Relaxed structures: P6/mmm NbAu2(10-11) on Pbam Ti9Se2(010)

4 cells of NbAu2(10-11) on 4 of Ti9Se2(010), with [1-210] along [102]; the film is strained by +4.6% and −0.5% in the plane and −1.3% along its normal. The learned potential PET-MAD placed the film on the substrate, for up to three pairs of terminations. DFT then relaxed up to 6 Å on each side of the interface, with the rest of the substrate held and the rest of the film rigid, and the same atoms of each slab alone.

The interface (48 Au, 24 Nb, 16 Se and 72 Ti atoms), relaxed in r2SCAN+rVV10:
160
Lattice="6.9377 6.7962 0 -6.9377 6.7962 0 0 0 40.96" pbc="T T F"
Se -5.207 6.756 6.787
Se -1.738 6.756 6.787
Se 1.731 6.756 6.787
Se 5.2 6.756 6.787
Ti -0.005 1.939 6.982
Ti -3.474 8.735 6.982
Ti -0.005 8.735 6.982
Ti 3.464 8.735 6.982
Ti -1.734 4.101 7.665
Ti 1.735 4.101 7.665
Ti -1.734 10.898 7.665
Ti 1.735 10.898 7.665
Ti -3.469 6.102 8.6
Ti 0 6.102 8.6
Ti 3.468 6.102 8.6
Ti 0 12.898 8.6
Ti -5.203 8.337 9.01
Ti -1.734 8.337 9.01
Ti 1.734 8.337 9.01
Ti 5.203 8.337 9.01
Ti -3.467 3.45 9.67
Ti 0.002 3.45 9.67
Ti 3.47 3.45 9.67
Ti 0.002 10.246 9.67
Ti -5.204 5.303 10.637
Ti -1.735 5.303 10.637
Ti 1.734 5.303 10.637
Ti 5.203 5.303 10.637
Ti 0 0.72 11.005
Ti -3.469 7.516 11.005
Ti 0 7.516 11.005
Ti 3.469 7.516 11.005
Ti -1.734 2.741 11.903
Ti 1.734 2.741 11.903
Ti -1.734 9.537 11.903
Ti 1.734 9.537 11.903
Se -5.203 6.918 12.785
Se -1.734 6.918 12.785
Se 1.734 6.918 12.785
Se 5.203 6.918 12.785
Ti -3.469 4.892 12.977
Ti 0 4.892 12.977
Ti 3.469 4.892 12.977
Ti 0 11.688 12.977
Ti 0 1.494 14.229
Ti -3.469 8.29 14.229
Ti 0 8.29 14.229
Ti 3.469 8.29 14.229
Se -1.734 3.52 14.421
Se 1.734 3.52 14.421
Se -1.734 10.316 14.421
Se 1.734 10.316 14.421
Ti -5.203 6.14 15.303
Ti -1.734 6.139 15.303
Ti 1.734 6.139 15.303
Ti 5.203 6.14 15.303
Ti -3.482 4.131 16.241
Ti -0.008 4.148 16.205
Ti 3.475 4.162 16.216
Ti 0.009 10.909 16.242
Ti 1.725 1.903 16.516
Ti -1.724 1.856 16.553
Ti 1.748 8.638 16.584
Ti -1.769 8.663 16.57
Ti 0.065 0.164 17.606
Ti -3.567 6.924 17.579
Ti -0.042 6.958 17.606
Ti 3.519 6.928 17.675
Ti -1.761 5.053 18.114
Ti 1.704 5.055 18.106
Ti -1.659 11.846 18.144
Ti 1.702 11.766 18.277
Ti 0.02 2.699 18.522
Ti -3.488 9.495 18.518
Ti -0.036 9.468 18.598
Ti 3.496 9.454 18.571
Ti -1.884 7.451 19.732
Ti -5.231 7.441 19.846
Ti 1.649 7.476 19.761
Ti 5.414 7.513 19.905
Se -1.702 3.442 20.245
Ti 3.446 5.397 20.217
Se 1.755 3.37 20.28
Se -1.809 10.236 20.315
Ti -3.505 5.238 20.44
Ti 0.008 5.311 20.435
Se 1.767 10.03 20.361
Ti 0.065 12.051 20.677
Au -0.372 7.637 21.937
Au -3.428 7.433 22.136
Au 1.922 5.982 22.365
Au 4.68 6.37 22.374
Au -1.66 2.245 22.494
Nb 3.64 3.609 22.715
Nb -6.519 7.154 22.791
Nb 2.109 8.888 22.806
Au -0.417 10.255 22.78
Nb -1.555 5.335 22.872
Au -4.535 4.961 22.979
Au 0.78 3.434 23.06
Au 0.494 6.935 24.524
Au -4.54 8.536 24.47
Au -2.911 3.431 24.584
Au -1.162 12.071 24.607
Nb -0.74 1.403 24.945
Nb 2.719 4.796 24.901
Nb -2.534 6.509 24.922
Nb 1.034 9.908 25.008
Au 3.094 7.698 25.14
Au -2.075 9.509 25.17
Au -0.42 4.446 25.327
Au -5.582 6.128 25.293
Au 1.227 2.86 26.746
Au -3.992 4.576 26.804
Au 4.651 6.295 26.811
Au -0.545 7.993 26.78
Nb -1.935 2.522 27.195
Nb 1.516 5.944 27.218
Nb -3.655 7.66 27.203
Nb -0.217 11.052 27.232
Au 0.189 0.449 27.525
Au 3.658 3.847 27.525
Au -1.545 5.546 27.525
Au 1.924 8.944 27.525
Au 0.079 3.976 29.021
Au -5.124 5.675 29.021
Au 3.548 7.374 29.021
Au -1.655 9.073 29.021
Nb -3.013 3.598 29.394
Nb 0.455 6.996 29.394
Nb -4.748 8.695 29.394
Nb -1.279 12.094 29.394
Au -0.938 1.548 29.736
Au 2.531 4.946 29.736
Au -2.672 6.645 29.736
Au 0.797 10.043 29.736
Au -1.107 5.112 31.279
Au -6.31 6.811 31.279
Au 2.362 8.51 31.279
Au -2.841 10.209 31.279
Nb 1.014 3.022 31.659
Nb -4.189 4.721 31.659
Nb 4.483 6.42 31.659
Nb -0.72 8.119 31.659
Au -2.076 2.642 31.973
Au 1.393 6.04 31.973
Au -3.81 7.74 31.973
Au -0.342 11.138 31.973
Au -0.585 1.187 33.686
Nb -0.08 4.094 33.665
Au 2.884 4.585 33.686
Nb -5.283 5.793 33.665
Au -2.319 6.284 33.686
Nb 3.389 7.492 33.665
Nb -1.814 9.191 33.665
Au 1.15 9.682 33.686
Au 1.973 2.046 34.209
Au -3.23 3.745 34.209
Au 5.442 5.444 34.209
Au 0.239 7.143 34.209

The strained slab of P6/mmm NbAu2(10-11) alone (48 Au and 24 Nb atoms), relaxed in r2SCAN+rVV10:
72
Lattice="6.9377 6.7962 0 -6.9377 6.7962 0 0 0 25.6" pbc="T T F"
Au -1.686 2.448 7.066
Au 1.754 5.879 7.064
Au -3.388 7.557 7.075
Au 0.062 10.959 7.067
Au 0.903 3.29 7.535
Au -4.295 4.988 7.55
Au 4.355 6.665 7.54
Au -0.795 8.374 7.536
Nb 0.292 0.403 7.578
Nb 3.768 3.811 7.566
Nb -1.407 5.502 7.572
Nb 2.06 8.895 7.566
Au -2.888 3.481 9.282
Au 0.578 6.876 9.31
Au -4.634 8.574 9.273
Au -1.153 11.978 9.284
Nb -0.763 1.403 9.591
Nb 2.707 4.802 9.583
Nb -2.496 6.491 9.584
Nb 0.979 9.898 9.577
Au -0.386 4.397 9.932
Au -5.588 6.1 9.933
Au 3.085 7.803 9.928
Au -2.127 9.5 9.916
Au 1.173 2.884 11.49
Au -4.031 4.583 11.492
Au 4.637 6.283 11.491
Au -0.574 7.992 11.493
Nb -1.974 2.551 11.914
Nb 1.493 5.951 11.916
Nb -3.708 7.649 11.91
Nb -0.239 11.046 11.909
Au 0.157 0.45 12.213
Au 3.626 3.848 12.213
Au -1.577 5.547 12.213
Au 1.892 8.945 12.213
Au 0.047 3.977 13.709
Au -5.156 5.676 13.709
Au 3.516 7.375 13.709
Au -1.687 9.074 13.709
Nb -3.046 3.599 14.082
Nb 0.423 6.998 14.082
Nb -4.78 8.697 14.082
Nb -1.311 12.095 14.082
Au -0.97 1.549 14.425
Au 2.499 4.947 14.425
Au -2.704 6.646 14.425
Au 0.765 10.044 14.425
Au -1.139 5.114 15.968
Au -6.342 6.812 15.968
Au 2.33 8.512 15.968
Au -2.873 10.211 15.968
Nb 0.982 3.023 16.347
Nb -4.221 4.722 16.347
Nb 4.451 6.421 16.347
Nb -0.752 8.12 16.347
Au -2.108 2.644 16.661
Au 1.361 6.042 16.661
Au -3.842 7.741 16.661
Au -0.374 11.139 16.661
Au -0.617 1.188 18.375
Nb -0.112 4.095 18.354
Au 2.852 4.587 18.375
Nb -5.315 5.794 18.354
Au -2.351 6.286 18.375
Nb 3.357 7.493 18.354
Nb -1.846 9.192 18.354
Au 1.117 9.684 18.375
Au 1.941 2.047 18.898
Au -3.262 3.747 18.898
Au 5.41 5.446 18.898
Au 0.207 7.145 18.898
